Relaxed structures: I4/mmm NbPd3(112) on Pm-3m Pd3Sn(111)

2 cells of NbPd3(112) on 2 of Pd3Sn(111), with [1-10] along [10-1]; the film is strained by +2.5% and +0.7% in the plane and −1.0% along its normal. The learned potential PET-MAD placed the film on the substrate, for up to three pairs of terminations. DFT then relaxed up to 6 Å on each side of the interface, with the rest of the substrate held and the rest of the film rigid, and the same atoms of each slab alone.

The interface (12 Nb, 66 Pd and 10 Sn atoms), relaxed in r2SCAN+rVV10:
88
Lattice="5.647 0 0 0 9.781 0 0 0 35.84" pbc="T T F"
Sn 5.644 3.262 6.576
Sn 2.82 8.152 6.576
Pd 1.412 0.815 6.666
Pd 4.245 0.813 6.674
Pd 2.825 3.265 6.666
Pd 1.421 5.703 6.674
Pd 4.236 5.705 6.666
Pd 0.001 8.155 6.666
Pd 1.4 2.45 8.916
Pd 4.237 2.452 8.921
Sn 2.827 4.889 8.898
Pd 5.646 4.886 8.921
Pd 1.413 7.342 8.921
Pd 4.224 7.34 8.916
Sn 0.003 9.78 8.898
Pd 2.823 9.776 8.921
Pd 0 1.63 11.203
Sn 2.824 1.63 11.203
Pd 1.412 4.075 11.203
Pd 4.235 4.075 11.203
Sn 0 6.521 11.203
Pd 2.824 6.521 11.203
Pd 1.412 8.966 11.203
Pd 4.235 8.966 11.203
Pd 1.419 0.819 13.502
Pd 4.229 0.82 13.502
Sn 0.001 3.234 13.506
Pd 2.823 3.261 13.504
Pd 1.417 5.696 13.51
Pd 4.231 5.695 13.511
Pd 0 8.124 13.502
Sn 2.824 8.144 13.453
Sn 0.001 9.696 15.695
Sn 2.825 4.794 15.804
Pd 0.003 4.909 15.817
Pd 1.405 7.278 15.835
Pd 4.245 7.277 15.836
Pd 2.826 9.72 15.762
Pd 1.406 2.37 15.852
Pd 4.244 2.372 15.851
Nb 0.003 6.496 18.046
Nb 0.001 1.7 18.143
Pd 2.828 1.664 18.097
Pd 1.41 4.071 18.093
Pd 4.241 4.073 18.093
Pd 2.824 6.598 18.087
Pd 1.412 8.974 18.061
Pd 4.239 8.973 18.062
Pd 1.414 0.78 20.317
Pd 4.238 0.779 20.318
Pd 0.002 3.24 20.31
Nb 2.826 3.208 20.284
Pd 1.408 5.677 20.308
Pd 4.243 5.678 20.307
Pd 0.003 8.142 20.284
Nb 2.826 8.1 20.277
Pd 1.419 2.382 22.541
Pd 4.233 2.381 22.541
Pd 2.826 4.827 22.543
Pd 1.419 7.274 22.532
Pd 4.232 7.275 22.531
Nb 0.003 9.709 22.547
Nb 0.002 4.835 22.556
Pd 2.825 9.716 22.554
Pd 0.002 1.509 24.767
Nb 2.826 1.509 24.767
Pd 1.412 3.955 24.769
Pd 4.24 3.955 24.768
Pd 0.002 6.399 24.767
Nb 2.826 6.4 24.767
Pd 1.412 8.845 24.769
Pd 4.24 8.845 24.768
Pd 1.418 0.648 26.994
Pd 4.234 0.646 26.994
Pd 2.824 3.068 27.003
Pd 1.418 5.539 26.994
Pd 4.234 5.537 26.994
Pd 2.824 7.959 27.003
Nb 0.002 3.115 27.095
Nb 0.002 8.005 27.095
Nb 2.826 4.635 29.06
Nb 2.826 9.526 29.06
Pd 1.412 2.279 29.231
Pd 4.239 2.28 29.23
Pd 1.412 7.17 29.231
Pd 4.239 7.17 29.23
Pd 0.001 4.668 29.276
Pd 0.001 9.559 29.276

The strained slab of I4/mmm NbPd3(112) alone (12 Nb and 36 Pd atoms), relaxed in r2SCAN+rVV10:
48
Lattice="5.647 0 0 0 9.781 0 0 0 25.6" pbc="T T F"
Pd 2.827 1.638 7.152
Pd 1.436 4.02 7.222
Pd 4.218 4.02 7.222
Pd 2.827 6.528 7.152
Pd 1.436 8.911 7.222
Pd 4.218 8.911 7.222
Nb 0.004 1.622 7.398
Nb 0.004 6.513 7.398
Nb 2.828 3.166 9.349
Nb 2.828 8.057 9.349
Pd 1.421 0.761 9.461
Pd 4.234 0.761 9.46
Pd 0.004 3.212 9.451
Pd 1.421 5.651 9.461
Pd 4.234 5.652 9.46
Pd 0.004 8.102 9.451
Pd 1.428 2.34 11.682
Pd 4.226 2.34 11.682
Nb 0.005 4.789 11.716
Pd 2.827 4.774 11.689
Pd 1.428 7.23 11.682
Pd 4.226 7.23 11.682
Nb 0.005 9.679 11.716
Pd 2.827 9.664 11.689
Pd 0.004 1.457 13.911
Nb 2.827 1.458 13.91
Pd 1.414 3.903 13.912
Pd 4.242 3.903 13.912
Pd 0.004 6.347 13.911
Nb 2.827 6.348 13.91
Pd 1.414 8.793 13.912
Pd 4.242 8.793 13.912
Pd 1.42 0.597 16.138
Pd 4.236 0.595 16.138
Pd 2.825 3.017 16.147
Pd 1.42 5.487 16.138
Pd 4.236 5.485 16.138
Pd 2.825 7.907 16.147
Nb 0.003 3.063 16.239
Nb 0.003 7.953 16.239
Nb 2.827 4.584 18.204
Nb 2.827 9.474 18.204
Pd 1.414 2.227 18.375
Pd 4.241 2.228 18.374
Pd 0.003 4.616 18.419
Pd 1.414 7.118 18.375
Pd 4.241 7.119 18.374
Pd 0.003 9.507 18.419
